Relaxed structures from a DFT study of an interstitial O2 molecule in amorphous InGaZnO4 of low density (5.53 g/cm³)

They can include metastable forms and reference structures, such as a clean host or a free molecule. Learned potentials proposed many of the starting structures, and made any amorphous part.

A periodic cell (24 Ga, 24 In, 98 O and 24 Zn atoms, net moment 2 μB), relaxed in r2SCAN:
170
Lattice="13.0894 0 0 0 13.0894 0 0 0 13.0894" pbc="T T T"
In 1.124 0.257 0.059
Ga 9.486 2.49 0.118
Ga 4.03 0.811 0.166
Zn 3.676 4.106 0.201
O 9.774 6.931 0.233
O 8.008 9.528 0.163
O 7.713 2.313 0.256
O 9.721 4.335 0.28
In 9.729 10.791 0.331
O 11.605 11.99 0.307
In 13.006 10.296 0.507
O 4.682 2.438 0.748
O 1.828 3.588 0.708
Zn 11.495 7.586 0.793
O 13.022 6.192 0.933
O 4.277 10.433 0.863
O 5.367 7.967 1.016
Zn 5.791 11.656 1.082
O 1.483 8.92 1.311
O 2.943 0.013 1.442
Ga 6.415 2.11 1.418
Zn 2.591 11.013 1.43
O 10.451 1.834 1.522
O 11.249 9.459 1.482
O 0.139 1.133 1.625
Zn 7.26 8.593 1.609
O 4.192 5.253 1.915
In 9.313 5.694 1.948
O 0.806 11.453 2.049
O 9.285 12.044 1.974
O 6.159 0.357 2.083
Ga 1.099 2.622 2.119
Ga 5.591 6.44 2.052
O 7.435 6.625 2.107
In 11.248 13.086 2.175
O 6.567 10.429 2.418
Zn 4.709 9.294 2.46
O 12.763 3.685 2.706
Ga 11.085 2.873 2.901
O 6.083 3.215 2.884
Zn 4.084 3.454 2.906
O 11.014 6.853 2.917
In 12.908 5.732 2.976
Ga 8.09 11.27 3.092
Zn 1.632 8.66 3.217
O 2.51 2.335 3.261
O 9.92 4.215 3.341
Zn 2.736 0.419 3.388
O 3.117 9.9 3.376
In 11.139 9.669 3.54
O 4.881 7.394 3.628
O 9.019 9.771 3.607
Zn 3.294 6.15 3.717
O 1.503 6.774 3.659
O 11.654 11.693 3.739
Ga 5.899 0.158 3.847
Ga 0.376 11.435 3.795
O 11.334 1.365 3.95
O 0.284 9.632 4.418
O 4.278 12.7 4.396
O 7.392 12.306 4.508
Ga 6.607 3.213 4.613
O 3.702 4.431 4.623
O 1.649 12.343 4.7
Ga 10.95 6.763 4.828
O 8.273 2.503 4.979
O 7.463 7.723 4.983
O 12.441 5.73 5.099
O 5.896 1.557 5.177
Ga 5.688 8.11 5.155
Ga 8.806 8.911 5.224
In 3.494 10.847 5.152
O 10.661 8.535 5.277
O 5.369 9.887 5.426
In 9.498 4.038 5.51
O 6.381 4.763 5.501
O 9.435 6.047 5.475
Ga 11.337 1.249 5.772
Zn 1.168 6.353 5.804
Zn 2.618 3.404 5.915
In 7.975 0.727 5.993
Ga 4.603 5.367 6.05
O 3.078 6.616 6.049
O 11.109 3.06 6.192
Zn 6.748 10.947 6.212
Ga 0.72 9.598 6.3
O 2.644 1.594 6.356
O 9.915 0.283 6.458
In 4.489 0.755 6.548
In 7.57 6.22 6.563
O 2.543 9.582 6.592
O 8.324 9.994 6.58
O 5.518 6.962 6.654
In 1.359 13.008 6.73
O 0.286 7.888 6.765
O 12.781 1.105 6.864
O 1.281 4.539 6.945
O 13.061 11.134 7.021
O 3.393 12.098 6.951
O 6.438 12.689 7.048
In 12.445 4.034 7.338
O 4.12 4.165 7.335
O 8.635 4.489 7.546
Zn 3.719 7.705 7.51
O 11.572 5.825 8.063
O 8.461 7.31 8.075
Ga 12.195 7.552 8.06
Zn 8.9 9.191 8.256
Zn 9.58 0.209 8.402
O 8.018 1.411 8.427
In 3.384 10.688 8.439
Zn 2.539 4.718 8.472
O 11.033 8.933 8.518
O 4.717 9.117 8.461
In 11.521 11.117 8.45
O 4.967 1.367 8.608
O 9.401 11.264 8.726
Ga 6.515 0.353 8.784
O 1.402 0.154 8.918
In 9.646 5.871 8.904
Zn 12.805 1.184 8.952
Zn 8.059 3.336 9.02
Zn 4.88 3.407 8.96
O 12.24 3.016 9.183
O 2.83 6.573 9.186
O 11.244 0.07 9.279
O 1.737 10.021 9.437
O 3.038 3.246 9.666
O 6.457 4.209 9.68
O 0.013 7.504 9.729
In 3.003 1.199 9.88
Zn 1.869 8.216 9.878
Ga 5.797 8.753 9.903
O 7.631 9.124 10.022
O 6.602 12.108 10.008
O 3.65 12.16 10.023
O 9.578 4.224 10.311
O 5.346 7.051 10.422
O 12.232 10.849 10.414
In 8.402 11.057 10.547
In 1.094 11.699 10.513
Zn 13.074 5.836 10.593
Ga 11.19 3.275 10.664
O 10.225 6.899 10.702
In 11.58 8.802 10.679
O 6.795 1.687 11.037
Ga 6.205 5.491 10.973
Ga 3.495 6.347 10.968
Ga 5.087 11.738 11.086
O 5.245 9.925 11.235
O 0.089 0.419 11.307
O 5.691 2.112 11.288
O 9.916 9.678 11.511
In 11.175 12.953 11.456
O 12.118 4.578 11.605
O 10.494 1.937 11.709
O 1.655 5.763 11.697
O 7.777 6.094 11.691
O 2.957 8.026 11.703
In 8.545 8.089 11.812
O 4.548 5.083 11.851
Ga 9.615 5.494 11.933
O 9.234 12.303 11.919
O 2.767 1.069 11.958
O 12.678 8.49 12.418
O 1.462 11.317 12.54
O 5.326 12.722 12.607
Zn 4.374 8.974 12.691
Zn 0.459 4.539 12.926
In 1.363 7.442 13.013

A periodic cell (24 Ga, 24 In, 98 O and 24 Zn atoms, net moment 2 μB), relaxed in HSE06:
170
Lattice="13.0894 0 0 0 13.0894 0 0 0 13.0894" pbc="T T T"
In 1.125 0.257 0.046
Ga 9.484 2.492 0.131
Ga 4.02 0.807 0.152
Zn 3.702 4.106 0.211
O 9.767 6.918 0.219
O 8.039 9.504 0.166
O 7.727 2.307 0.325
O 9.703 4.337 0.26
In 9.722 10.792 0.322
O 11.587 11.985 0.307
In 12.987 10.302 0.521
O 4.689 2.424 0.727
O 1.842 3.588 0.701
Zn 11.477 7.583 0.814
O 13.04 6.205 0.936
O 4.267 10.435 0.869
O 5.368 7.973 1.038
Zn 5.768 11.668 1.087
O 1.465 8.935 1.309
O 2.938 0.009 1.427
Ga 6.397 2.099 1.438
Zn 2.571 11.009 1.407
O 10.482 1.839 1.51
O 11.244 9.464 1.504
O 0.149 1.136 1.601
Zn 7.257 8.588 1.6
O 4.21 5.249 1.926
In 9.304 5.67 1.928
O 9.291 12.039 1.966
O 6.142 0.349 2.1
Ga 1.105 2.622 2.102
Ga 5.595 6.445 2.066
O 7.437 6.605 2.1
O 0.793 11.454 2.054
In 11.247 0.003 2.163
O 6.572 10.432 2.406
Zn 4.705 9.309 2.466
O 12.774 3.692 2.69
Ga 11.103 2.878 2.893
O 6.055 3.18 2.915
Zn 4.069 3.465 2.937
O 11.001 6.793 2.873
In 12.925 5.733 2.966
Ga 8.08 11.287 3.08
O 2.504 2.327 3.247
Zn 1.616 8.676 3.218
O 9.905 4.189 3.324
Zn 2.735 0.413 3.38
O 3.115 9.899 3.392
In 11.117 9.724 3.545
O 1.509 6.782 3.647
O 4.889 7.385 3.641
O 9.011 9.808 3.624
Zn 3.296 6.157 3.731
O 11.659 11.721 3.733
Ga 0.378 11.445 3.798
Ga 5.89 0.158 3.862
O 11.345 1.373 3.941
O 0.27 9.652 4.424
O 4.272 12.695 4.402
O 7.394 12.318 4.5
Ga 6.594 3.207 4.634
O 3.682 4.438 4.646
O 1.641 12.35 4.709
Ga 10.935 6.752 4.777
O 8.257 2.513 5.01
O 7.465 7.716 4.983
O 12.445 5.763 5.064
O 5.893 1.546 5.197
Ga 5.692 8.103 5.163
O 10.65 8.521 5.218
Ga 8.802 8.908 5.211
In 3.494 10.844 5.159
O 5.366 9.878 5.427
In 9.515 4.025 5.495
O 6.368 4.755 5.519
O 9.439 6.026 5.455
Ga 11.35 1.259 5.76
Zn 1.162 6.369 5.81
In 7.975 0.724 5.987
Zn 2.611 3.411 5.961
Ga 4.596 5.371 6.06
O 3.079 6.624 6.067
O 11.144 3.078 6.166
Zn 6.753 10.935 6.211
Ga 0.709 9.611 6.302
O 9.914 0.315 6.442
O 2.653 1.59 6.371
In 7.58 6.205 6.545
In 4.488 0.745 6.556
O 2.526 9.614 6.594
O 8.318 9.966 6.58
O 5.528 6.956 6.655
In 1.365 13.012 6.733
O 0.28 7.904 6.776
O 12.78 1.084 6.86
O 1.258 4.543 6.975
O 13.043 11.13 7.038
O 3.393 12.1 6.952
O 6.451 12.681 7.038
O 4.108 4.181 7.349
In 12.434 4.031 7.37
O 8.658 4.488 7.533
Zn 3.741 7.683 7.543
O 11.579 5.826 8.078
O 8.457 7.279 8.064
Ga 12.196 7.554 8.068
Zn 8.897 9.161 8.249
Zn 9.593 0.208 8.381
O 8.022 1.405 8.412
In 3.381 10.697 8.437
Zn 2.538 4.717 8.493
O 11.023 8.919 8.52
O 4.713 9.132 8.47
In 11.512 11.102 8.455
O 4.986 1.359 8.6
O 9.407 11.263 8.706
Ga 6.528 0.342 8.767
O 1.401 0.141 8.927
Zn 12.789 1.163 8.943
In 9.652 5.867 8.896
Zn 8.052 3.342 8.992
Zn 4.876 3.388 8.956
O 12.209 2.994 9.18
O 2.829 6.581 9.207
O 11.236 0.05 9.294
O 1.77 10.039 9.471
O 3.037 3.212 9.658
O 6.45 4.208 9.677
O 0.006 7.518 9.738
In 3.002 1.177 9.875
Zn 1.861 8.228 9.904
Ga 5.8 8.765 9.905
O 7.635 9.125 10.017
O 6.634 12.118 10.007
O 3.7 12.175 9.99
O 9.583 4.236 10.307
O 5.342 7.066 10.421
O 12.233 10.816 10.392
In 8.423 11.051 10.521
In 1.057 11.69 10.517
Zn 13.067 5.851 10.607
Ga 11.184 3.28 10.672
O 10.217 6.897 10.692
In 11.571 8.797 10.684
O 6.917 1.688 11.044
Ga 6.196 5.502 10.954
Ga 3.493 6.366 10.985
Ga 5.113 11.747 11.071
O 5.262 9.936 11.237
O 0.069 0.397 11.313
O 5.833 2.093 11.319
O 9.913 9.676 11.5
In 11.158 12.974 11.467
O 12.143 4.559 11.596
O 10.479 1.943 11.711
O 1.648 5.798 11.703
O 7.765 6.11 11.673
O 2.956 8.034 11.727
O 4.548 5.098 11.844
In 8.556 8.089 11.804
O 2.758 1.049 11.944
Ga 9.587 5.498 11.92
O 9.239 12.283 11.903
O 12.657 8.503 12.429
O 1.429 11.321 12.539
O 5.316 12.722 12.597
Zn 4.389 8.985 12.694
Zn 0.48 4.557 12.927
In 1.344 7.469 13.013

A periodic cell (24 Ga, 24 In, 98 O and 24 Zn atoms, charge -1, net moment 1 μB), relaxed in r2SCAN:
170
Lattice="13.0894 0 0 0 13.0894 0 0 0 13.0894" pbc="T T T"
Ga 3.902 0.993 0.078
O 7.626 2.336 0.106
Ga 9.411 2.491 0.108
O 8.068 9.554 0.13
In 0.965 0.186 0.231
Zn 3.631 4.257 0.239
O 9.797 6.943 0.241
O 9.725 4.334 0.302
In 9.811 10.778 0.294
O 11.721 12.084 0.306
In 13.081 10.279 0.481
Zn 11.503 7.609 0.806
O 4.271 10.492 0.849
O 4.605 2.535 0.868
O 1.823 3.741 0.902
O 13.007 6.211 0.934
O 5.365 8.025 1.018
Zn 5.707 11.791 1.036
O 1.514 8.896 1.308
Ga 6.4 2.16 1.357
O 2.962 0.101 1.494
O 10.358 1.859 1.54
O 11.292 9.514 1.456
Zn 2.648 11.122 1.504
Zn 7.269 8.646 1.553
O 0.098 1.174 1.785
O 4.231 5.305 1.937
O 9.334 12.025 1.936
O 6.206 0.406 2.038
In 9.311 5.73 1.96
O 0.826 11.474 2.048
Ga 5.611 6.509 2.062
O 7.447 6.691 2.103
In 11.207 0.037 2.201
Ga 1.059 2.682 2.205
O 6.553 10.502 2.336
Zn 4.75 9.364 2.453
O 12.698 3.734 2.731
Ga 11.014 2.922 2.898
O 6.192 3.251 2.873
Zn 4.167 3.468 2.861
O 10.979 6.925 2.884
In 12.92 5.793 2.967
Ga 8.092 11.273 3.022
Zn 1.684 8.678 3.218
Zn 2.751 0.469 3.425
O 2.444 2.428 3.428
O 9.882 4.27 3.378
O 3.145 9.959 3.354
In 11.134 9.704 3.517
O 8.996 9.759 3.548
O 1.582 6.781 3.645
O 4.896 7.427 3.646
Zn 3.359 6.133 3.746
O 11.679 11.714 3.737
Ga 5.941 0.178 3.8
Ga 0.401 11.447 3.813
O 11.235 1.395 3.933
O 0.317 9.641 4.426
O 7.439 12.319 4.438
O 4.323 12.729 4.373
Ga 6.715 3.226 4.609
O 3.812 4.407 4.625
O 1.68 12.36 4.711
Ga 10.931 6.824 4.8
O 12.455 5.883 5.009
O 7.482 7.691 5.002
O 5.985 1.554 5.122
O 8.375 2.548 5.053
In 3.542 10.886 5.143
Ga 5.709 8.09 5.187
Ga 8.796 8.918 5.185
O 10.656 8.595 5.251
Zn 2.395 3.252 5.416
O 5.409 9.885 5.407
O 9.476 6.063 5.528
In 9.643 4.058 5.628
O 6.415 4.701 5.606
Ga 11.361 1.302 5.74
Zn 1.185 6.351 5.742
In 8.044 0.706 5.92
O 11.336 3.124 6.138
Ga 4.624 5.276 6.122
O 3.107 6.538 6.149
Zn 6.772 10.938 6.224
O 2.706 1.61 6.291
Ga 0.761 9.591 6.324
O 9.972 0.308 6.458
In 4.563 0.809 6.548
O 2.592 9.612 6.537
O 1.286 4.447 6.569
In 7.614 6.198 6.61
O 8.341 9.973 6.564
O 5.556 6.926 6.671
O 12.847 1.066 6.753
O 0.396 7.869 6.819
In 1.478 13.03 6.78
O 3.483 12.121 6.97
O 6.618 12.669 7.047
O 0.025 11.129 7.056
In 12.665 3.854 7.559
O 4.187 4.257 7.576
O 8.721 4.465 7.61
Zn 3.821 7.607 7.605
O 11.696 5.71 8.049
O 8.553 7.287 8.101
Zn 2.475 4.84 8.172
Ga 12.382 7.411 8.153
Zn 8.926 9.167 8.249
Zn 9.595 0.041 8.368
O 5.298 1.513 8.351
In 3.389 10.623 8.405
O 4.772 9.096 8.477
O 8.201 1.364 8.631
O 11.208 8.809 8.581
In 11.641 10.953 8.559
Zn 12.57 1.033 8.702
O 9.458 11.098 8.746
Ga 6.637 0.384 8.785
Zn 5.173 3.352 8.899
In 9.778 5.844 8.905
O 1.315 0.312 8.971
O 11.738 2.728 9.065
Zn 8.223 3.279 9.132
O 2.872 6.577 9.204
O 1.245 3.791 9.349
O 1.66 9.959 9.312
O 11.226 12.947 9.3
O 6.628 4.18 9.786
O 0.114 7.254 9.849
Zn 1.853 8.199 9.883
Ga 5.82 8.778 9.954
O 7.656 9.118 10.034
O 6.58 12.153 10.034
O 3.486 11.95 10.069
O 3.806 2.695 10.32
In 1.691 1.928 10.386
O 9.618 4.257 10.404
Zn 0.521 5.358 10.377
O 5.404 7.048 10.424
O 12.384 10.822 10.529
In 1.281 11.711 10.484
In 8.387 11.049 10.556
Ga 11.173 3.216 10.726
O 10.223 6.891 10.722
In 11.662 8.671 10.715
Ga 6.262 5.473 11.017
Ga 3.586 6.391 10.976
O 4.674 2.115 11.138
Ga 5.005 11.794 11.051
O 0.101 0.612 11.332
O 5.329 9.977 11.281
In 11.216 12.953 11.448
O 12.335 4.384 11.531
O 10.011 9.659 11.494
O 2.978 8.068 11.679
O 10.445 1.887 11.752
O 1.872 5.687 11.845
O 7.775 6.132 11.79
In 8.598 8.103 11.792
O 4.61 5.112 11.881
O 9.28 12.267 11.912
Ga 9.582 5.501 11.959
O 2.371 1.367 12.26
O 12.732 8.477 12.456
O 1.487 11.383 12.542
O 5.145 12.833 12.558
Zn 4.361 9.04 12.686
Zn 0.421 4.548 13.01
In 1.403 7.408 13.005

A periodic cell (24 Ga, 24 In, 98 O and 24 Zn atoms, charge -1, net moment 1 μB), relaxed in HSE06:
170
Lattice="13.0894 0 0 0 13.0894 0 0 0 13.0894" pbc="T T T"
Ga 3.877 0.943 0.07
Ga 9.355 2.534 0.144
O 8.124 9.53 0.132
In 0.875 0.238 0.156
O 7.584 2.361 0.164
O 9.815 6.944 0.231
Zn 3.658 4.234 0.254
O 9.683 4.362 0.306
In 9.826 10.791 0.278
O 11.722 12.137 0.277
In 13.081 10.287 0.47
O 1.818 3.636 0.821
Zn 11.507 7.616 0.825
O 4.248 10.503 0.824
O 4.567 2.492 0.858
O 13.045 6.219 0.955
O 5.356 8.028 1.04
Zn 5.704 11.787 1.015
O 1.511 8.908 1.287
Ga 6.343 2.136 1.377
O 2.94 0.103 1.496
O 10.381 1.877 1.517
Zn 7.265 8.63 1.52
O 11.302 9.544 1.465
Zn 2.64 11.163 1.499
O 0.108 1.148 1.802
In 9.301 5.728 1.948
O 9.351 12.026 1.924
O 4.231 5.295 1.954
O 0.808 11.457 2.036
O 6.184 0.385 2.051
Ga 5.599 6.511 2.084
O 7.436 6.672 2.09
In 11.207 0.056 2.199
Ga 1.054 2.669 2.19
O 6.562 10.499 2.307
Zn 4.742 9.385 2.429
O 12.706 3.746 2.697
Ga 11.023 2.934 2.888
O 6.14 3.193 2.91
Zn 4.141 3.48 2.895
O 10.977 6.88 2.852
In 12.937 5.797 2.974
Ga 8.086 11.288 2.995
Zn 1.67 8.702 3.202
O 3.146 9.979 3.335
Zn 2.727 0.478 3.42
O 2.413 2.439 3.439
O 9.868 4.255 3.366
In 11.122 9.757 3.517
O 8.999 9.8 3.559
O 1.585 6.801 3.653
O 4.901 7.42 3.667
O 11.683 11.745 3.731
Ga 5.927 0.18 3.814
Zn 3.36 6.156 3.814
Ga 0.403 11.463 3.8
O 11.239 1.415 3.935
O 0.302 9.667 4.42
O 7.44 12.331 4.413
O 4.305 12.744 4.369
Ga 6.701 3.197 4.631
O 3.787 4.399 4.653
O 1.659 12.38 4.719
Ga 10.915 6.808 4.76
O 12.456 5.904 4.993
O 7.481 7.701 5.006
O 8.363 2.531 5.066
In 3.544 10.909 5.112
O 5.976 1.531 5.159
Ga 5.708 8.091 5.204
O 10.646 8.579 5.192
Ga 8.795 8.924 5.169
Zn 2.364 3.237 5.439
O 5.401 9.886 5.428
O 9.471 6.033 5.491
In 9.64 4.034 5.625
O 6.415 4.681 5.607
Ga 11.38 1.31 5.743
Zn 1.189 6.363 5.763
In 8.062 0.676 5.897
O 11.344 3.128 6.142
Ga 4.632 5.245 6.133
O 3.129 6.527 6.172
O 2.685 1.602 6.343
Ga 0.762 9.61 6.314
Zn 6.777 10.916 6.257
O 9.981 0.335 6.468
O 2.586 9.658 6.47
In 4.546 0.821 6.579
O 1.26 4.446 6.59
In 7.633 6.185 6.588
O 8.356 9.96 6.561
O 5.584 6.893 6.664
O 12.835 1.033 6.795
O 0.397 7.891 6.819
In 1.468 13.01 6.815
O 3.483 12.13 6.968
O 0.03 11.132 7.08
O 6.665 12.663 7.053
In 12.638 3.872 7.581
O 4.198 4.245 7.596
O 8.732 4.468 7.6
Zn 3.915 7.482 7.697
O 11.687 5.728 8.04
O 8.557 7.271 8.078
Ga 12.377 7.424 8.141
Zn 2.472 4.78 8.187
Zn 8.968 9.149 8.236
In 3.474 10.559 8.317
Zn 9.629 0.062 8.378
O 5.313 1.49 8.367
O 4.851 9.054 8.458
O 11.197 8.807 8.569
In 11.651 10.954 8.58
Zn 12.537 1.021 8.743
O 8.223 1.366 8.673
O 9.488 11.107 8.724
Ga 6.672 0.381 8.784
Zn 5.174 3.329 8.928
In 9.78 5.855 8.898
O 1.263 0.26 9.08
O 11.72 2.737 9.072
Zn 8.241 3.293 9.149
O 2.905 6.525 9.229
O 1.78 9.875 9.236
O 1.206 3.793 9.362
O 11.22 12.926 9.394
O 6.629 4.173 9.807
O 0.115 7.253 9.831
Zn 1.872 8.14 9.869
Ga 5.868 8.767 9.963
O 7.7 9.123 10.035
O 3.554 11.85 10.006
O 6.621 12.142 10.025
O 3.729 2.721 10.318
In 1.609 1.947 10.422
O 9.64 4.3 10.39
Zn 0.504 5.361 10.399
O 5.414 7.045 10.425
O 12.519 10.715 10.444
In 1.403 11.571 10.415
In 8.438 11.053 10.529
Ga 11.183 3.225 10.747
O 10.234 6.919 10.708
In 11.688 8.671 10.706
Ga 6.279 5.48 11.023
Ga 3.597 6.38 11.008
Ga 5.048 11.771 11.028
O 4.602 2.181 11.128
O 5.373 9.958 11.287
In 11.139 0.034 11.513
O 12.986 1.054 11.453
O 10.053 9.689 11.481
O 12.297 4.426 11.556
O 10.278 1.966 11.722
O 2.982 8.056 11.687
O 7.793 6.162 11.767
In 8.652 8.118 11.778
O 4.633 5.127 11.907
Ga 9.591 5.519 11.947
O 1.865 5.702 11.855
O 9.27 12.265 11.915
O 2.397 1.14 12.138
O 12.724 8.478 12.466
O 1.394 11.442 12.481
O 5.15 12.82 12.53
Zn 4.372 9.041 12.677
Zn 0.418 4.561 13.023
In 1.395 7.422 12.999

A periodic cell (24 Ga, 24 In, 96 O and 24 Zn atoms), relaxed in r2SCAN:
168
Lattice="13.0894 0 0 0 13.0894 0 0 0 13.0894" pbc="T T T"
In 1.366 7.402 0.049
O 7.714 2.274 0.109
Ga 9.493 2.513 0.078
In 1.122 0.225 0.156
O 7.979 9.602 0.176
Ga 4.082 0.676 0.316
O 9.733 4.362 0.27
O 9.75 6.963 0.258
O 11.62 12.005 0.344
In 9.743 10.819 0.352
In 13.011 10.279 0.548
O 1.724 3.278 0.552
O 4.654 2.407 0.682
Zn 11.475 7.591 0.844
O 4.282 10.445 0.893
O 12.977 6.152 1.02
O 5.389 7.982 0.967
Zn 5.876 11.591 1.096
Ga 6.438 2.116 1.309
O 1.486 8.885 1.408
O 10.447 1.86 1.505
O 11.233 9.48 1.521
Zn 2.608 11.001 1.546
Zn 7.26 8.61 1.605
O 2.949 13.083 1.597
O 0.138 1.034 1.774
O 4.17 5.344 1.987
In 9.307 5.716 1.959
Ga 5.591 6.462 2.008
O 9.267 12.079 1.988
O 6.132 0.382 2.06
Ga 1.053 2.587 2.124
O 7.429 6.653 2.122
O 0.801 11.415 2.092
In 11.225 0.009 2.212
Zn 4.071 3.463 2.485
Zn 4.693 9.274 2.462
O 6.589 10.412 2.474
O 12.754 3.682 2.728
O 6.088 3.212 2.794
Ga 11.05 2.889 2.908
In 12.882 5.741 3.045
O 10.986 6.897 2.955
Ga 8.095 11.308 3.133
O 2.491 2.465 3.314
Zn 1.649 8.656 3.31
O 9.914 4.248 3.354
O 3.118 9.931 3.409
Zn 2.722 0.506 3.497
Zn 3.319 6.075 3.598
O 4.864 7.486 3.59
In 11.155 9.679 3.58
O 9.053 9.857 3.689
Ga 5.887 0.227 3.835
O 1.542 6.756 3.782
Ga 0.374 11.452 3.833
O 11.655 11.709 3.788
O 11.264 1.379 3.963
O 4.284 12.756 4.43
Ga 6.566 3.248 4.54
O 0.294 9.644 4.474
O 7.365 12.358 4.519
O 3.739 4.501 4.691
O 1.651 12.359 4.737
O 8.241 2.525 4.932
Ga 10.903 6.787 4.862
O 7.529 7.751 4.962
O 12.4 5.764 5.117
Ga 5.768 8.157 5.053
O 5.869 1.612 5.174
In 3.521 10.914 5.158
O 10.665 8.558 5.33
Ga 8.825 8.975 5.284
Zn 2.463 3.299 5.5
In 9.464 4.027 5.547
O 6.396 4.749 5.529
O 9.418 6.034 5.516
O 5.369 9.9 5.477
Ga 11.316 1.254 5.785
Zn 1.133 6.366 5.797
In 7.952 0.781 6.001
Ga 4.623 5.308 6.136
O 11.11 3.07 6.176
O 2.635 1.608 6.297
Ga 0.73 9.6 6.35
Zn 6.732 10.999 6.258
O 9.879 0.327 6.493
O 2.971 6.505 6.504
O 5.486 7 6.523
In 4.492 0.827 6.597
In 7.557 6.239 6.561
O 2.584 9.595 6.572
O 8.279 10.01 6.646
O 1.268 4.425 6.742
O 0.31 7.897 6.83
In 1.372 13.014 6.771
O 12.768 1.072 6.861
O 3.414 12.129 6.991
O 0.009 11.127 7.093
O 6.435 12.751 7.082
Zn 3.81 8.036 7.212
In 12.452 4.042 7.328
O 4.221 4.227 7.573
O 8.617 4.487 7.589
Zn 2.6 5.177 8.031
O 11.564 5.837 8.02
O 8.417 7.31 8.094
Ga 12.225 7.545 8.138
Zn 8.892 9.183 8.304
Zn 9.596 0.197 8.437
O 8.039 1.413 8.534
O 4.751 9.168 8.464
In 3.413 10.739 8.497
In 11.539 11.067 8.524
O 11.022 8.909 8.561
O 4.941 1.365 8.681
Ga 6.517 0.392 8.839
O 9.417 11.254 8.755
Zn 12.804 1.169 8.94
In 9.658 5.889 8.9
O 1.431 0.16 8.963
O 12.235 2.992 9.138
Zn 8.087 3.338 9.095
Zn 4.833 3.415 9.2
O 11.274 0.033 9.314
O 1.772 10.017 9.452
O 2.392 6.285 9.576
O 13.08 7.491 9.819
O 6.502 4.063 9.885
Ga 5.78 8.696 9.925
In 3.039 1.09 10.012
Zn 1.851 8.227 9.968
O 7.608 9.132 10.054
O 3.678 12.123 10.11
O 6.629 12.141 10.058
O 3.283 3.09 10.341
O 9.632 4.271 10.345
O 5.272 6.98 10.374
Zn 0.541 5.718 10.506
O 12.254 10.777 10.473
In 8.428 11.069 10.576
In 1.077 11.657 10.578
Ga 11.282 3.365 10.667
O 10.134 6.944 10.717
In 11.568 8.721 10.758
Ga 6.183 5.447 11.04
Ga 5.146 11.704 11.133
Ga 3.484 6.272 11.153
O 5.227 9.886 11.242
O 0.135 0.389 11.372
O 12.353 4.627 11.461
In 11.198 13.007 11.499
O 9.92 9.687 11.55
O 10.583 2.005 11.708
O 7.724 6.135 11.749
O 2.922 8.015 11.738
In 8.51 8.126 11.842
O 4.587 5.017 11.933
Ga 9.549 5.53 11.934
O 9.265 12.332 11.935
O 2.808 0.984 12.116
O 1.812 5.662 12.069
Zn 3.36 3.403 12.341
O 12.69 8.465 12.506
O 1.482 11.291 12.601
Zn 4.321 8.991 12.709
O 5.393 12.683 12.65
Zn 0.409 4.506 13.02
